Relaxed surfaces of Ti4CN3 (R-3m)

Miller indices refer to the conventional cell with roughly a = 3.0 Å, c = 29.6 Å. A slab's termination, or an adsorbate's site, needn't be the most stable one. Unless it was free, the lattice is the bulk crystal's, which may come from another functional.

A (01-18) slab with O added as an adsorbate (8 C, 24 N, 1 O and 32 Ti atoms), relaxed in RPBE with the first 32 atoms held:
65
Lattice="6.0716 0 0 0 12.1587 0 0 0 21.1824" pbc="T T F"
N 0 0.063 6.109
N 3.036 0.063 6.109
N 0 3.049 6.102
N 3.036 3.049 6.102
N 0 6.036 6.081
N 3.036 6.036 6.081
C 0 9.147 6.053
C 3.036 9.147 6.053
Ti 1.518 7.613 6.2
Ti 4.554 7.613 6.2
Ti 1.518 10.645 6.243
Ti 4.554 10.645 6.243
Ti 1.518 1.539 6.279
Ti 4.554 1.539 6.279
Ti 1.518 4.568 6.272
Ti 4.554 4.568 6.272
N 1.518 1.534 8.245
N 4.554 1.534 8.245
N 1.518 4.559 8.237
N 4.554 4.559 8.237
C 1.518 7.613 8.231
C 4.554 7.613 8.231
N 1.518 10.667 8.223
N 4.554 10.667 8.223
Ti 0 0.029 8.325
Ti 3.036 0.029 8.325
Ti 0 3.036 8.324
Ti 3.036 3.036 8.324
Ti 0 6.112 8.307
Ti 3.036 6.112 8.307
Ti 0 9.114 8.303
Ti 3.036 9.114 8.303
N 0 0.012 10.429
N 3.036 0.014 10.448
Ti 1.481 1.487 10.386
Ti 4.59 1.487 10.386
Ti 1.517 4.588 10.385
Ti 4.555 4.588 10.385
C 3.036 6.094 10.448
Ti 1.516 7.599 10.378
Ti 4.556 7.599 10.378
N 0 9.153 10.448
Ti 1.477 10.707 10.38
Ti 4.594 10.707 10.38
N 0 3.035 10.461
N 3.036 3.031 10.464
C 0 6.095 10.451
N 3.036 9.16 10.454
Ti 3.036 0.03 12.425
Ti 3.036 3.063 12.446
Ti 0 9.145 12.421
Ti 3.036 9.139 12.413
N 1.542 1.508 12.547
N 4.529 1.508 12.547
Ti 0 3.053 12.452
Ti 0 6.095 12.484
Ti 3.036 6.095 12.483
N 1.537 10.636 12.544
N 4.534 10.636 12.544
C 1.517 4.564 12.62
C 4.554 4.564 12.62
N 1.518 7.669 12.588
N 4.554 7.669 12.588
Ti 0 0.009 13.071
O 0 12.157 14.719

A (01-18) slab with O added as an adsorbate (8 C, 24 N, 1 O and 32 Ti atoms), relaxed in RPBE with the first 32 atoms held:
65
Lattice="6.0716 0 0 0 12.1587 0 0 0 21.1824" pbc="T T F"
N 0 0.063 6.109
N 3.036 0.063 6.109
N 0 3.049 6.102
N 3.036 3.049 6.102
N 0 6.036 6.081
N 3.036 6.036 6.081
C 0 9.147 6.053
C 3.036 9.147 6.053
Ti 1.518 7.613 6.2
Ti 4.554 7.613 6.2
Ti 1.518 10.645 6.243
Ti 4.554 10.645 6.243
Ti 1.518 1.539 6.279
Ti 4.554 1.539 6.279
Ti 1.518 4.568 6.272
Ti 4.554 4.568 6.272
N 1.518 1.534 8.245
N 4.554 1.534 8.245
N 1.518 4.559 8.237
N 4.554 4.559 8.237
C 1.518 7.613 8.231
C 4.554 7.613 8.231
N 1.518 10.667 8.223
N 4.554 10.667 8.223
Ti 0 0.029 8.325
Ti 3.036 0.029 8.325
Ti 0 3.036 8.324
Ti 3.036 3.036 8.324
Ti 0 6.112 8.307
Ti 3.036 6.112 8.307
Ti 0 9.114 8.303
Ti 3.036 9.114 8.303
Ti 1.518 10.673 10.347
Ti 4.554 10.674 10.343
N 3.037 0.012 10.425
N 6.07 0.012 10.425
Ti 1.518 1.529 10.372
Ti 4.554 1.536 10.357
Ti 1.518 4.555 10.416
Ti 4.554 4.579 10.394
C 0.002 6.093 10.45
C 3.034 6.093 10.45
Ti 1.518 7.592 10.372
Ti 4.554 7.599 10.367
N 0 9.152 10.434
N 3.036 9.152 10.434
N 3.041 3.037 10.477
N 6.066 3.037 10.477
Ti 0.002 9.166 12.399
Ti 3.034 9.166 12.399
Ti 0.011 12.145 12.387
Ti 3.025 12.145 12.387
N 1.518 1.417 12.496
Ti 3.063 3.042 12.52
Ti 6.045 3.042 12.52
Ti 3.066 6.17 12.469
Ti 6.041 6.17 12.469
N 4.554 1.527 12.568
N 1.518 7.694 12.581
N 4.554 7.68 12.609
N 1.518 10.66 12.57
N 4.554 10.664 12.582
C 4.554 4.574 12.665
C 1.518 4.655 12.759
O 1.518 3.711 13.787

A (01-18) slab (8 C, 24 N and 32 Ti atoms), relaxed in RPBE with the first 32 atoms held:
64
Lattice="6.0716 0 0 0 12.1587 0 0 0 21.1824" pbc="T T F"
N 0 0.063 6.109
N 3.036 0.063 6.109
N 0 3.049 6.102
N 3.036 3.049 6.102
N 0 6.036 6.081
N 3.036 6.036 6.081
C 0 9.147 6.053
C 3.036 9.147 6.053
Ti 1.518 7.613 6.2
Ti 4.554 7.613 6.2
Ti 1.518 10.645 6.243
Ti 4.554 10.645 6.243
Ti 1.518 1.539 6.279
Ti 4.554 1.539 6.279
Ti 1.518 4.568 6.272
Ti 4.554 4.568 6.272
N 1.518 1.534 8.245
N 4.554 1.534 8.245
N 1.518 4.559 8.237
N 4.554 4.559 8.237
C 1.518 7.613 8.231
C 4.554 7.613 8.231
N 1.518 10.667 8.223
N 4.554 10.667 8.223
Ti 0 0.029 8.325
Ti 3.036 0.029 8.325
Ti 0 3.036 8.324
Ti 3.036 3.036 8.324
Ti 0 6.112 8.307
Ti 3.036 6.112 8.307
Ti 0 9.114 8.303
Ti 3.036 9.114 8.303
N 0 0.013 10.434
N 3.036 0.013 10.434
Ti 1.518 1.52 10.357
Ti 4.553 1.52 10.357
Ti 1.518 4.59 10.38
Ti 4.554 4.59 10.38
C 0 6.093 10.45
C 3.036 6.093 10.45
Ti 1.518 7.594 10.376
Ti 4.554 7.594 10.376
N 0 9.146 10.441
N 3.036 9.146 10.441
Ti 1.518 10.668 10.358
Ti 4.553 10.668 10.358
N 0 3.039 10.457
N 3.036 3.039 10.457
Ti 0 0.009 12.401
Ti 3.036 0.007 12.402
Ti 0 3.061 12.439
Ti 3.036 3.06 12.44
Ti 0 9.14 12.409
Ti 3.036 9.137 12.409
Ti 0 6.094 12.482
Ti 3.036 6.091 12.482
N 1.518 1.483 12.572
N 4.554 1.483 12.572
C 1.518 4.559 12.63
C 4.554 4.559 12.63
N 1.518 7.67 12.601
N 4.554 7.67 12.601
N 1.518 10.657 12.58
N 4.554 10.657 12.58
